Relaxed surfaces of YPtAu2 (Pmmn)

Miller indices refer to the conventional cell with roughly a = 5.0 Å, b = 6.0 Å, c = 5.0 Å. A slab's termination, or an adsorbate's site, needn't be the most stable one. Unless it was free, the lattice is the bulk crystal's, which may come from another functional.

A (021) slab (20 Au, 10 Pt and 10 Y atoms), relaxed in r2SCAN:
40
Lattice="5.008 0 0 0 12.0476 0 0 0 26.1525" pbc="T T F"
Pt 3.756 11.065 7.737
Au 3.756 1.992 7.758
Y 3.756 5.114 7.761
Au 3.756 8.187 7.792
Au 1.252 3.493 8.262
Y 1.252 0.346 8.351
Pt 1.252 6.561 8.382
Au 1.252 9.428 8.384
Pt 3.756 3.61 10.109
Au 3.756 6.653 10.249
Y 3.756 9.776 10.219
Au 3.756 0.681 10.252
Y 1.252 5.022 10.819
Au 1.252 2.062 10.934
Au 1.252 8.097 10.941
Pt 1.252 11.219 10.978
Y 3.756 2.378 12.734
Au 3.756 5.337 12.696
Pt 3.756 8.257 12.674
Au 3.756 11.319 12.737
Au 1.252 0.728 13.416
Y 1.252 9.669 13.419
Pt 1.252 3.791 13.479
Au 1.252 6.71 13.456
Pt 3.756 0.828 15.175
Au 3.756 3.951 15.212
Au 3.756 9.985 15.219
Y 3.756 7.026 15.333
Y 1.252 2.272 15.934
Au 1.252 5.394 15.904
Au 1.252 11.367 15.9
Pt 1.252 8.437 16.043
Au 3.756 2.619 17.769
Pt 3.756 5.487 17.77
Y 3.756 11.701 17.801
Au 3.756 8.555 17.89
Pt 1.252 0.982 18.416
Au 1.252 3.86 18.361
Y 1.252 6.934 18.392
Au 1.252 10.056 18.395
